Relaxed point defects in CaLi3AlSe2Te2 (Pnma)

Each is one defect in a periodic cell, named by the atoms that it adds and removes. Nearby atoms may have rearranged, and its site needn't be the most stable one. Unless it was free, the lattice is the bulk crystal's, which may come from another functional.

As in place of one Se atom (Al8AsCa8Li24Se15Te16, charge +1, atomic moments summing to 1.1 μB), relaxed in r2SCAN+rVV10:
72
Lattice="0 8.5697 -6.943 0 8.5697 6.943 15.6157 0 0" pbc="T T T"
Li 10.424 8.474 -5.792
Se 0.949 6.419 -5.2
Te 5.252 8.487 -5.225
Te 13.083 8.533 -5.172
Se 1.263 10.713 -5.12
Li 2.564 8.458 -4.588
Al 14.283 6.424 -4.277
Li 14.424 10.711 -4.333
Ca 7.835 8.533 -3.485
Ca 7.846 4.276 -3.435
Li 1.171 6.413 -2.665
Al 1.287 10.712 -2.692
Li 13.023 8.676 -2.376
Li 13.025 12.748 -2.373
Li 13.031 4.172 -2.328
Te 2.578 4.257 -1.862
Se 14.351 6.423 -1.85
Te 2.476 8.596 -1.799
Se 14.627 10.712 -1.785
Te 2.475 12.828 -1.799
Se 6.83 2.138 -1.69
Te 10.34 8.616 -1.661
Te 10.345 12.804 -1.664
Te 10.359 4.226 -1.646
Se 6.577 6.398 -1.646
Se 6.568 15.013 -1.646
As 6.781 10.697 -1.521
Li 5.103 8.55 -1.273
Li 5.099 12.857 -1.251
Li 5.199 4.16 -1.089
Al 9.108 2.136 -0.769
Li 9.036 6.42 -0.832
Li 9.027 14.994 -0.835
Al 9.129 10.714 -0.709
Ca 0.021 4.29 -0.018
Ca 15.56 8.566 -0.013
Ca 15.564 12.858 -0.016
Al 6.537 6.404 0.772
Al 6.53 15.011 0.775
Li 6.581 2.139 0.868
Li 6.775 10.713 1.017
Li 10.434 8.458 1.136
Li 10.437 12.959 1.133
Li 10.422 4.367 1.157
Te 5.298 8.563 1.566
Te 5.291 12.855 1.577
Se 9.024 2.136 1.668
Te 5.254 4.361 1.719
Se 0.949 6.436 1.742
Se 8.784 6.429 1.714
Se 9.163 10.71 1.733
Se 8.781 14.984 1.711
Te 13.083 4.317 1.77
Te 13.06 8.542 1.815
Se 1.232 10.714 1.809
Te 13.062 12.873 1.817
Li 2.566 8.487 2.259
Li 2.56 12.94 2.261
Li 2.566 4.398 2.354
Li 14.422 10.709 2.647
Al 14.284 6.426 2.667
Ca 7.835 4.311 3.465
Ca 7.842 8.569 3.507
Al 1.338 10.712 4.233
Li 1.174 6.442 4.277
Li 13.03 8.679 4.618
Se 14.354 6.431 5.093
Te 2.583 8.597 5.076
Se 14.69 10.711 5.177
Te 10.354 8.613 5.293
Li 5.199 8.686 5.856
Ca 0.024 8.565 6.924

As in place of one Se atom (Al8AsCa8Li24Se15Te16, atomic moments summing to 0.5 μB), relaxed in r2SCAN+rVV10:
72
Lattice="0 8.5697 -6.943 0 8.5697 6.943 15.6157 0 0" pbc="T T T"
Li 10.399 8.469 -5.771
Se 0.957 6.422 -5.197
Te 5.265 8.53 -5.227
Te 13.086 8.533 -5.179
Se 1.263 10.713 -5.111
Li 2.592 8.462 -4.589
Al 14.293 6.424 -4.28
Li 14.428 10.711 -4.326
Ca 7.818 4.27 -3.457
Ca 7.82 8.512 -3.421
Ca 7.808 12.903 -3.413
Li 1.185 6.421 -2.658
Al 1.313 10.715 -2.681
Li 13.013 8.671 -2.38
Li 13.011 12.751 -2.377
Li 13.019 4.18 -2.332
Se 14.364 6.424 -1.853
Te 2.565 4.255 -1.833
Te 2.507 8.599 -1.794
Se 14.643 10.712 -1.784
Te 2.52 12.826 -1.791
Se 6.842 2.137 -1.682
Te 10.375 8.591 -1.669
As 6.737 10.69 -1.697
Te 10.367 12.809 -1.672
Te 10.354 4.225 -1.648
Se 6.571 6.362 -1.625
Se 6.558 15.044 -1.62
Li 5.194 8.607 -1.264
Li 5.207 12.774 -1.201
Li 5.21 4.158 -1.093
Al 9.115 2.135 -0.755
Li 9.026 6.418 -0.823
Al 9.07 10.699 -0.847
Li 9.016 14.989 -0.826
Ca 0.025 4.286 -0.019
Ca 15.583 8.568 -0.015
Ca 15.589 12.856 -0.016
Al 6.511 6.405 0.794
Al 6.501 15.015 0.805
Li 6.607 2.144 0.88
Li 6.661 10.742 0.922
Li 10.406 8.482 1.114
Li 10.403 12.931 1.111
Li 10.398 4.372 1.176
Te 5.286 8.547 1.594
Se 9.065 10.707 1.63
Te 5.271 12.897 1.645
Se 9.039 2.138 1.681
Te 5.263 4.333 1.715
Se 0.957 6.435 1.746
Se 8.774 6.43 1.723
Se 8.773 14.982 1.717
Te 13.085 4.317 1.766
Te 13.063 8.539 1.811
Se 1.239 10.714 1.819
Te 13.063 12.88 1.807
Li 2.602 8.482 2.281
Li 2.595 12.949 2.292
Li 2.589 4.393 2.354
Li 14.423 10.711 2.642
Al 14.294 6.427 2.665
Ca 7.812 8.578 3.483
Al 1.335 10.713 4.245
Li 1.19 6.431 4.285
Li 13.017 8.67 4.615
Se 14.368 6.427 5.091
Te 2.572 8.602 5.1
Se 14.678 10.71 5.175
Te 10.346 8.61 5.292
Li 5.21 8.688 5.86
Ca 0.031 8.568 6.922
